Relaxed structures: In0.3125Ga0.6875As0.375P0.625/Al0.4375Ga0.5625As on In0.125Al0.875As(001)

Each layer is strained to the substrate's lattice, and an alloy is one quasirandom cell.

A superlattice of the two layers (Al10As35Ga32In6P13), relaxed in r2SCAN:
96
Lattice="8.0865 0 0 0 8.0865 0 0 0 33.5883" pbc="T T T"
Ga 4.115 0.012 0.632
Ga 8.021 0.023 0.629
Ga 4.114 4.029 0.644
Ga 8.023 4.019 0.668
As 2.024 0.08 1.928
P 6.07 0.003 2.008
As 2.042 3.955 1.969
P 6.051 4.039 2.045
Ga 6.082 6.082 3.347
Ga 2.05 1.997 3.418
Ga 6.052 2.002 3.358
In 2.01 6.079 3.458
As 8.08 2.021 4.745
As 4.063 1.924 4.843
P 7.951 6.064 4.767
As 4.179 6.157 4.883
In 8.036 4.093 6.323
In 8.047 8.037 6.321
In 4.082 4.042 6.374
Ga 4.094 8.077 6.383
P 2.107 7.975 7.713
P 5.99 0 7.826
P 2.002 4.16 7.806
P 6.076 4.044 7.917
In 1.991 2.001 9.143
Ga 6.088 2.003 9.14
Ga 2.039 6.088 9.178
Ga 6.049 6.083 9.176
P 7.963 2.002 10.549
P 4.059 6.071 10.524
P 8.07 6.092 10.486
As 4.154 2.02 10.595
Ga 8.002 4.054 11.804
Ga 8.002 8.081 11.842
Ga 4.12 4.107 11.891
Ga 4.12 8.027 11.9
As 1.995 3.979 13.135
As 2.002 0.066 13.153
P 6.087 4.083 13.251
P 6.08 8.05 13.269
Ga 6.07 2.026 14.535
Ga 2.013 2.026 14.591
Ga 6.116 6.063 14.628
In 1.957 6.061 14.677
As 4.056 2.028 15.975
As 8.068 2.024 15.989
As 4.143 6.063 16.079
P 7.963 6.064 16.115
Ga 4.07 0.023 17.422
Ga 4.07 4.026 17.428
Al 8.054 4.064 17.392
Al 8.054 8.067 17.39
As 2.01 0.002 18.778
As 6.072 0.019 18.839
As 2.01 4.042 18.779
As 6.072 4.024 18.84
Al 2.013 2.023 20.192
Ga 6.068 2.022 20.25
Ga 2.023 6.064 20.191
Ga 6.061 6.064 20.219
As 0.013 2.019 21.627
As 4.028 2.022 21.612
As 0.006 6.066 21.612
As 4.036 6.065 21.611
Ga 4.041 -0.001 23.017
Ga 0.003 4.047 23.02
Ga 4.041 4.044 23.016
Al 0.004 8.083 23.02
As 2.022 0 24.423
As 6.065 0.001 24.419
As 2.025 4.043 24.428
As 6.063 4.041 24.423
Al 2.024 2.02 25.822
Al 6.064 2.018 25.83
Al 2.023 6.066 25.815
Ga 6.062 6.065 25.824
As 0.005 2.02 27.225
As 4.04 2.021 27.227
As 0.008 6.065 27.22
As 4.037 6.065 27.222
Al 0.01 4.047 28.619
Ga 4.041 4.048 28.63
Al 0.01 8.081 28.623
Ga 4.041 8.081 28.634
As 2.021 4.044 30.043
As 6.071 4.053 30.005
As 2.02 8.085 30.05
As 6.073 8.076 30.013
Ga 6.064 2.025 31.385
Ga 6.067 6.06 31.425
Al 2.029 2.025 31.451
Ga 2.023 6.061 31.46
As 4.082 2.024 32.811
As 8.055 2.03 32.807
As 4.065 6.061 32.843
As 8.069 6.055 32.857
